Relaxed structures from a DFT study of Ni(tmeda)Cl adsorbed on Ni-terminated δ-Ni2Si(100) (axes b < a < c)

They can include metastable forms and reference structures, such as a clean host or a free molecule. Learned potentials proposed many of the starting structures, and made any amorphous part.

A slab (C6ClH16N2Ni73Si36), relaxed in rev-vdW-DF2 with the first 48 atoms held:
134
Lattice="13.1821 0 0 -5.6624 11.904 0 0 0 25" pbc="T T F"
Ni -0.02 1.707 6
Ni 10.021 3.691 6
Ni 6.881 5.675 6
Ni 3.74 7.659 6
Ni 0.599 9.643 6
Ni -2.542 11.627 6
Ni 4.464 1.849 6.646
Ni 1.323 3.833 6.646
Ni -1.818 5.817 6.646
Ni 8.223 7.801 6.646
Ni 5.083 9.785 6.646
Ni 1.942 11.769 6.646
Si 8.826 1.8 6.872
Si 5.686 3.784 6.872
Si 2.545 5.768 6.872
Si -0.596 7.752 6.872
Si -3.737 9.736 6.872
Si 6.305 11.72 6.872
Si 2.235 1.8 7.232
Si -0.905 3.784 7.232
Si 9.136 5.768 7.232
Si 5.995 7.752 7.232
Si 2.854 9.736 7.232
Si -0.286 11.72 7.232
Ni 11.055 1.849 7.459
Ni 7.914 3.833 7.459
Ni 4.773 5.817 7.459
Ni 1.632 7.801 7.459
Ni -1.508 9.785 7.459
Ni -4.649 11.769 7.459
Ni 6.571 1.707 8.104
Ni 3.43 3.691 8.104
Ni 0.289 5.675 8.104
Ni -2.851 7.659 8.104
Ni 7.19 9.643 8.104
Ni 4.049 11.627 8.104
Ni 3.47 0.277 8.508
Ni 0.33 2.261 8.508
Ni 10.371 4.245 8.508
Ni 7.23 6.229 8.508
Ni 4.09 8.213 8.508
Ni 0.949 10.197 8.508
Ni 12.169 0.135 9.154
Ni 9.028 2.119 9.154
Ni 5.887 4.103 9.154
Ni 2.747 6.087 9.154
Ni -0.394 8.071 9.154
Ni -3.535 10.055 9.154
Si 1.532 4.153 9.343
Si -1.623 6.134 9.283
Si 7.809 0.184 9.353
Si 4.668 2.167 9.35
Si 8.42 8.121 9.362
Si 5.282 10.104 9.356
Si 1.182 0.156 9.783
Si 11.231 2.129 9.789
Si 8.091 4.116 9.781
Si 4.956 6.093 9.792
Si 1.812 8.076 9.786
Si -1.331 10.067 9.774
Ni 5.561 0.102 9.926
Ni 2.419 2.09 9.916
Ni -0.717 4.079 9.888
Ni 9.313 6.056 9.922
Ni 6.176 8.039 9.93
Ni 3.037 10.025 9.928
Ni 10.043 0.243 10.541
Ni 6.902 2.219 10.531
Ni 3.748 4.201 10.538
Ni 7.506 10.159 10.524
Ni 0.639 6.165 10.585
Ni -2.548 8.167 10.585
Ni 10.07 3.762 11.037
Ni 3.779 7.71 11.036
Ni 0.631 9.676 11.033
Ni -2.52 11.699 11.025
Ni -0.007 1.759 11.065
Ni 6.912 5.713 11.058
Ni -1.78 5.878 11.495
Ni 4.454 1.831 11.578
Ni 1.279 3.803 11.573
Ni 8.22 7.722 11.602
Ni 5.067 9.763 11.588
Ni 1.916 11.726 11.581
Si -3.796 9.643 12.119
Si 8.761 1.69 12.236
Si 2.221 1.781 12.242
Ni 11.011 1.825 12.243
Si -0.969 3.787 12.181
Ni 7.919 3.797 12.19
Ni 4.74 5.785 12.215
Si -0.617 7.727 12.203
Ni 1.638 7.769 12.217
Ni -1.529 9.798 12.169
Ni -4.676 11.734 12.205
Si 5.649 3.712 12.289
Si 2.477 5.672 12.279
Si 9.23 5.758 12.264
Si 5.987 7.727 12.263
Si 2.847 9.713 12.262
Si 6.243 11.644 12.325
Si -0.297 11.718 12.262
Ni 6.546 1.667 12.896
Ni 3.404 3.643 12.889
Ni 7.175 9.589 12.869
Ni 4.01 11.579 12.912
Ni 0.242 5.654 12.98
Ni -2.812 7.698 13.067
Ni -2.333 4.951 13.738
H 8.118 3.84 14.508
H 8.191 6.177 14.578
H -2.234 10.19 14.818
Cl -0.277 4.694 14.933
H -4.002 9.973 14.911
N -2.858 8.178 15.098
H -0.764 8.465 15.137
H 9.407 2.86 15.258
C -3.039 9.641 15.325
C 8.777 3.75 15.387
N 9.631 4.958 15.504
C 8.714 6.129 15.545
H -1.269 6.805 15.496
C -1.517 7.857 15.655
H 8.357 8.154 15.818
C 9.248 7.511 15.903
H 8.147 3.636 16.292
H 7.939 5.927 16.316
H -3.008 9.857 16.41
H -1.492 8.095 16.736
H 10.933 3.902 16.786
C 10.353 4.832 16.791
H -2.139 5.665 16.945
H 9.561 7.545 16.964
H 9.624 4.8 17.623

A slab (C6ClH16N2Ni73Si36), relaxed in rev-vdW-DF2 with the first 48 atoms held:
134
Lattice="13.1821 0 0 -5.6624 11.904 0 0 0 25" pbc="T T F"
Ni -0.02 1.707 6
Ni 10.021 3.691 6
Ni 6.881 5.675 6
Ni 3.74 7.659 6
Ni 0.599 9.643 6
Ni -2.542 11.627 6
Ni 4.464 1.849 6.646
Ni 1.323 3.833 6.646
Ni -1.818 5.817 6.646
Ni 8.223 7.801 6.646
Ni 5.083 9.785 6.646
Ni 1.942 11.769 6.646
Si 8.826 1.8 6.872
Si 5.686 3.784 6.872
Si 2.545 5.768 6.872
Si -0.596 7.752 6.872
Si -3.737 9.736 6.872
Si 6.305 11.72 6.872
Si 2.235 1.8 7.232
Si -0.905 3.784 7.232
Si 9.136 5.768 7.232
Si 5.995 7.752 7.232
Si 2.854 9.736 7.232
Si -0.286 11.72 7.232
Ni 11.055 1.849 7.459
Ni 7.914 3.833 7.459
Ni 4.773 5.817 7.459
Ni 1.632 7.801 7.459
Ni -1.508 9.785 7.459
Ni -4.649 11.769 7.459
Ni 6.571 1.707 8.104
Ni 3.43 3.691 8.104
Ni 0.289 5.675 8.104
Ni -2.851 7.659 8.104
Ni 7.19 9.643 8.104
Ni 4.049 11.627 8.104
Ni 3.47 0.277 8.508
Ni 0.33 2.261 8.508
Ni 10.371 4.245 8.508
Ni 7.23 6.229 8.508
Ni 4.09 8.213 8.508
Ni 0.949 10.197 8.508
Ni 12.169 0.135 9.154
Ni 9.028 2.119 9.154
Ni 5.887 4.103 9.154
Ni 2.747 6.087 9.154
Ni -0.394 8.071 9.154
Ni -3.535 10.055 9.154
Si 4.656 2.154 9.223
Si 8.428 8.114 9.331
Si 5.275 10.107 9.344
Si 7.816 0.181 9.372
Si 1.517 4.162 9.374
Si -1.61 6.133 9.358
Si 1.186 0.146 9.78
Si 11.227 2.129 9.791
Si 8.107 4.111 9.775
Si 4.94 6.108 9.777
Si 1.806 8.076 9.796
Si -1.324 10.067 9.784
Ni 5.571 0.098 9.906
Ni 2.405 2.097 9.905
Ni -0.719 4.068 9.937
Ni 9.324 6.054 9.924
Ni 6.178 8.043 9.906
Ni 3.028 10.025 9.937
Ni 10.024 0.238 10.534
Ni 0.616 6.182 10.542
Ni -2.513 8.174 10.526
Ni 6.945 2.19 10.564
Ni 3.706 4.239 10.569
Ni 7.495 10.137 10.582
Ni 10.066 3.753 11.038
Ni 6.909 5.718 11.033
Ni 3.777 7.727 11.034
Ni 0.001 1.762 11.052
Ni 0.623 9.678 11.065
Ni -2.498 11.69 11.056
Ni 4.472 1.862 11.399
Ni 1.346 3.804 11.635
Ni -1.821 5.796 11.588
Ni 8.19 7.754 11.557
Ni 5.077 9.764 11.576
Ni 1.895 11.769 11.632
Si 5.688 3.793 11.882
Si -3.81 9.616 12.117
Si 2.218 1.795 12.218
Ni 10.998 1.825 12.219
Ni 7.925 3.8 12.213
Ni 4.744 5.822 12.221
Ni 1.638 7.737 12.221
Si 5.99 7.763 12.229
Ni -1.556 9.757 12.229
Si 6.259 11.65 12.221
Ni -4.655 11.732 12.178
Si -0.3 11.693 12.221
Si -0.906 3.76 12.266
Si 9.134 5.751 12.263
Si -0.632 7.685 12.306
Si 2.836 9.72 12.265
Si 8.722 1.698 12.38
Si 2.505 5.633 12.394
Ni 0.26 5.635 12.918
Ni -2.886 7.62 12.879
Ni 4.028 11.578 12.894
Ni 6.396 1.762 12.978
Ni 3.565 3.56 12.987
Ni 7.194 9.617 13.015
Ni 3.789 0.81 13.568
H -4.337 11.5 14.165
Cl 4.931 2.54 14.642
H -1.761 9.869 14.738
H 7.857 7.488 15.061
H -3.759 9.203 15.125
N 7.371 9.553 15.09
H 6.116 7.85 15.222
C -4.053 11.35 15.227
H 5.346 10.072 15.382
H 6.456 11.458 15.363
N -2.604 11.722 15.386
C 7.123 8.156 15.532
C -4.451 9.924 15.589
C -1.692 10.568 15.585
H -0.662 10.948 15.621
C 6.336 10.422 15.702
H 1.023 0.176 15.802
H 2.613 1.617 16.419
H -1.907 10.034 16.53
C 3.183 0.692 16.576
H 7.205 8.084 16.633
H 4.236 0.955 16.731
H -4.429 9.762 16.686
H 6.402 10.38 16.807
H 2.805 0.174 17.477

A slab (C6ClH16N2Ni73Si36), relaxed in rev-vdW-DF2 with the first 48 atoms held:
134
Lattice="13.1821 0 0 -5.6624 11.904 0 0 0 25" pbc="T T F"
Ni -0.02 1.707 6
Ni 10.021 3.691 6
Ni 6.881 5.675 6
Ni 3.74 7.659 6
Ni 0.599 9.643 6
Ni -2.542 11.627 6
Ni 4.464 1.849 6.646
Ni 1.323 3.833 6.646
Ni -1.818 5.817 6.646
Ni 8.223 7.801 6.646
Ni 5.083 9.785 6.646
Ni 1.942 11.769 6.646
Si 8.826 1.8 6.872
Si 5.686 3.784 6.872
Si 2.545 5.768 6.872
Si -0.596 7.752 6.872
Si -3.737 9.736 6.872
Si 6.305 11.72 6.872
Si 2.235 1.8 7.232
Si -0.905 3.784 7.232
Si 9.136 5.768 7.232
Si 5.995 7.752 7.232
Si 2.854 9.736 7.232
Si -0.286 11.72 7.232
Ni 11.055 1.849 7.459
Ni 7.914 3.833 7.459
Ni 4.773 5.817 7.459
Ni 1.632 7.801 7.459
Ni -1.508 9.785 7.459
Ni -4.649 11.769 7.459
Ni 6.571 1.707 8.104
Ni 3.43 3.691 8.104
Ni 0.289 5.675 8.104
Ni -2.851 7.659 8.104
Ni 7.19 9.643 8.104
Ni 4.049 11.627 8.104
Ni 3.47 0.277 8.508
Ni 0.33 2.261 8.508
Ni 10.371 4.245 8.508
Ni 7.23 6.229 8.508
Ni 4.09 8.213 8.508
Ni 0.949 10.197 8.508
Ni 12.169 0.135 9.154
Ni 9.028 2.119 9.154
Ni 5.887 4.103 9.154
Ni 2.747 6.087 9.154
Ni -0.394 8.071 9.154
Ni -3.535 10.055 9.154
Si 1.53 4.152 9.329
Si 8.418 8.115 9.269
Si 5.273 10.11 9.349
Si 7.808 0.186 9.361
Si 4.671 2.17 9.359
Si -1.606 6.141 9.374
Si 1.186 0.148 9.775
Si 11.232 2.127 9.787
Si 8.093 4.107 9.791
Si 4.95 6.096 9.786
Si 1.796 8.07 9.792
Si -1.318 10.062 9.777
Ni 5.56 0.107 9.931
Ni 2.423 2.088 9.923
Ni -0.718 4.08 9.905
Ni 9.325 6.057 9.882
Ni 6.168 8.043 9.903
Ni 3.031 10.018 9.931
Ni 10.035 0.239 10.535
Ni 6.897 2.223 10.539
Ni 3.767 4.206 10.537
Ni -2.51 8.153 10.531
Ni 0.586 6.179 10.624
Ni 7.469 10.159 10.582
Ni 0.015 1.778 11.031
Ni 10.059 3.732 11.047
Ni 6.916 5.716 11.04
Ni 0.642 9.705 11.041
Ni -2.509 11.672 11.034
Ni 3.761 7.695 11.05
Ni 8.185 7.785 11.468
Ni 4.456 1.83 11.592
Ni 1.323 3.817 11.553
Ni -1.818 5.799 11.629
Ni 5.077 9.743 11.586
Ni 1.932 11.749 11.591
Si -3.783 9.716 12.01
Ni 11.047 1.798 12.226
Si -0.908 3.745 12.201
Ni 7.892 3.79 12.226
Si 2.52 5.708 12.218
Si 9.114 5.727 12.166
Ni 4.779 5.782 12.22
Si 6.002 7.74 12.23
Ni 1.596 7.79 12.211
Ni -1.508 9.741 12.194
Ni -4.68 11.778 12.19
Si 8.784 1.716 12.33
Si 2.237 1.793 12.252
Si 5.638 3.693 12.336
Si 2.853 9.719 12.264
Si 6.25 11.603 12.279
Si -0.297 11.703 12.261
Si -0.656 7.649 12.454
Ni -2.987 7.664 12.841
Ni 6.548 1.657 12.918
Ni 3.401 3.663 12.903
Ni 4.029 11.576 12.903
Ni 0.323 5.542 13.042
Ni 7.239 9.575 13.015
H 9.007 7.611 14.105
Ni -1.506 6.519 14.266
H -3.233 8.955 14.952
C -3.816 8.037 15.093
N 7.356 9.533 15.123
H 9.012 5.411 15.165
H 5.449 10.453 15.206
H -4.123 10.822 15.191
H 7.491 11.644 15.188
Cl 0.077 5.338 15.276
H 5.42 8.673 15.289
H 7.334 7.492 15.629
C 5.955 9.571 15.623
C 8.035 10.776 15.579
N -2.907 7.03 15.696
C 8.015 8.348 15.755
C 9.562 5.778 16.044
H 10.3 5.021 16.337
H -1.663 8.484 16.589
H 5.944 9.626 16.729
H -5.133 10.817 16.686
H 8.125 8.545 16.84
H 8.857 5.939 16.88
C -2.216 7.582 16.883
H -1.502 6.838 17.255
H -2.934 7.832 17.685

A slab (C6ClH16N2Ni73Si36), relaxed in rev-vdW-DF2 with the first 48 atoms held:
134
Lattice="13.1821 0 0 -5.6624 11.904 0 0 0 25" pbc="T T F"
Ni -0.02 1.707 6
Ni 10.021 3.691 6
Ni 6.881 5.675 6
Ni 3.74 7.659 6
Ni 0.599 9.643 6
Ni -2.542 11.627 6
Ni 4.464 1.849 6.646
Ni 1.323 3.833 6.646
Ni -1.818 5.817 6.646
Ni 8.223 7.801 6.646
Ni 5.083 9.785 6.646
Ni 1.942 11.769 6.646
Si 8.826 1.8 6.872
Si 5.686 3.784 6.872
Si 2.545 5.768 6.872
Si -0.596 7.752 6.872
Si -3.737 9.736 6.872
Si 6.305 11.72 6.872
Si 2.235 1.8 7.232
Si -0.905 3.784 7.232
Si 9.136 5.768 7.232
Si 5.995 7.752 7.232
Si 2.854 9.736 7.232
Si -0.286 11.72 7.232
Ni 11.055 1.849 7.459
Ni 7.914 3.833 7.459
Ni 4.773 5.817 7.459
Ni 1.632 7.801 7.459
Ni -1.508 9.785 7.459
Ni -4.649 11.769 7.459
Ni 6.571 1.707 8.104
Ni 3.43 3.691 8.104
Ni 0.289 5.675 8.104
Ni -2.851 7.659 8.104
Ni 7.19 9.643 8.104
Ni 4.049 11.627 8.104
Ni 3.47 0.277 8.508
Ni 0.33 2.261 8.508
Ni 10.371 4.245 8.508
Ni 7.23 6.229 8.508
Ni 4.09 8.213 8.508
Ni 0.949 10.197 8.508
Ni 12.169 0.135 9.154
Ni 9.028 2.119 9.154
Ni 5.887 4.103 9.154
Ni 2.747 6.087 9.154
Ni -0.394 8.071 9.154
Ni -3.535 10.055 9.154
Si 8.421 8.116 9.338
Si 7.803 0.184 9.354
Si 4.664 2.172 9.36
Si 1.531 4.161 9.373
Si -1.613 6.134 9.356
Si 5.282 10.098 9.364
Si 1.19 0.152 9.781
Si 11.234 2.131 9.779
Si 8.093 4.119 9.786
Si 4.958 6.09 9.776
Si 1.801 8.086 9.769
Si -1.327 10.072 9.78
Ni 5.558 0.112 9.931
Ni 2.42 2.099 9.933
Ni -0.714 4.077 9.93
Ni 9.323 6.06 9.921
Ni 6.181 8.035 9.946
Ni 3.034 10.029 9.942
Ni 6.899 2.225 10.53
Ni 3.774 4.204 10.54
Ni 0.599 6.201 10.533
Ni -2.522 8.169 10.535
Ni 10.024 0.218 10.59
Ni 7.506 10.145 10.576
Ni 3.773 7.706 10.934
Ni 0.038 1.801 11.034
Ni 10.057 3.756 11.031
Ni 6.922 5.736 11.045
Ni 0.637 9.716 11.029
Ni -2.504 11.689 11.039
Ni 4.452 1.838 11.598
Ni 1.346 3.866 11.614
Ni -1.833 5.799 11.595
Ni 8.183 7.786 11.574
Ni 5.073 9.748 11.605
Ni 1.943 11.737 11.596
Si -3.774 9.681 12.136
Si 6.255 11.645 12.142
Si 8.793 1.724 12.217
Ni 11.064 1.849 12.177
Ni 7.907 3.806 12.211
Ni 4.766 5.788 12.196
Ni 1.599 7.782 12.163
Ni -1.517 9.768 12.206
Ni -4.657 11.784 12.192
Si 2.238 1.821 12.267
Si 5.648 3.715 12.296
Si -0.89 3.792 12.262
Si 9.118 5.766 12.255
Si -0.65 7.683 12.281
Si 5.984 7.756 12.331
Si 2.862 9.742 12.297
Si -0.282 11.711 12.266
Si 2.536 5.753 12.451
Ni 6.562 1.676 12.887
Ni 3.426 3.675 12.93
Ni 0.27 5.661 12.914
Ni -2.889 7.647 12.885
Ni 7.227 9.657 13.016
Ni 4.062 11.639 13.032
Ni 3.86 7.904 13.31
H 10.915 1.671 14.96
H 11.945 0.207 15.096
Cl 7.813 9.579 15.11
H 2.446 9.783 15.065
H 5.266 9.954 15.059
N 4.187 11.739 15.077
H 1.508 7.586 15.178
H 8.562 1.489 15.33
N 3.578 8.046 15.322
C 11.019 0.687 15.437
H 2.578 6.176 15.406
H 2.075 11.82 15.382
C 8.645 0.453 15.685
C 2.402 7.218 15.699
C 3.258 9.449 15.727
C 4.458 10.39 15.661
H 4.899 6.471 15.785
H 5.665 8.079 15.801
C 4.756 7.523 16.063
H 11.063 0.809 16.536
H 4.863 10.54 16.68
H 8.732 0.453 16.788
H 2.244 7.27 16.793
H 2.857 9.423 16.76
H 4.58 7.591 17.154
